Crystal record: Hf4NiAl (P4/mcc)

The starting structure is a guess, made by putting other elements into a known structure and scaling its cell.

Method
r2SCAN: meta-GGA DFT (our DFT code), gave the structure
HSE06: hybrid DFT (our DFT code), at the r2SCAN geometry
PBEsol: plane-wave DFT (our DFT code), relaxed for itself
PET-OMat-S: machine-learned potential, relaxed for itself

Computing times, on virtual CPUs of a shared Intel Xeon server
Method | k-points | One run
r2SCAN (our DFT code) | 5×5×6 | 2.2 min on 2 CPUs
r2SCAN (VASP) | 5×5×6 | not given
PBEsol (our DFT code) | 5×5×6 | 91 s on 2 CPUs
r2SCAN+rVV10 (our DFT code) | 5×5×6 | 4.9 min on 2 CPUs
HSE06 (our DFT code) | 5×5×6 | 3.6 min on 8 CPUs
PET-OMat-S | n/a | under 1 s on 1 CPU
One run is the wall time to compute the 12-atom cell from scratch, at fixed geometry with those k-points, plus any analysis of its bands, orbitals and charges, which differs between methods.

The properties listed below are for a state with no moment on Ni. HSE06 tends to make a metal's bands too wide and its moments too large, so a GGA is often nearer to measurement. The density of states is a broadened average over interpolated bands, and can be 20% or more from the value at the Fermi level itself.

Structure
The crystal is tetragonal, P4/mcc (No. 124), with a = 6.598 Å, c = 5.246 Å. Its sites are Al 2c (1/2, 1/2, 1/4); Ni 2a (0, 0, 1/4); Hf 8m (0.147, 0.330, 0).

Properties
Property | r2SCAN | HSE06 | PBEsol | PET-OMat-S
Formation energy (eV/atom) | −0.299 | n/a | −0.288 | −0.290
Volume per atom (Å³) | 19.03 | n/a | 18.57 | 19.13
Bulk modulus (GPa) | n/a | n/a | 125 | 112
Density of states within 0.4 eV of E_F (states/eV per atom) | 1.12 | 0.88 | 1.20 | n/a
Highest phonon at Γ (cm⁻¹) | n/a | n/a | 432 | 430

It has no band gap in r2SCAN, and the states at the Fermi level are mainly Hf d. It has none in HSE06 either.

Stability
At 0 K, PBEsol finds no imaginary vibration at the zone centre.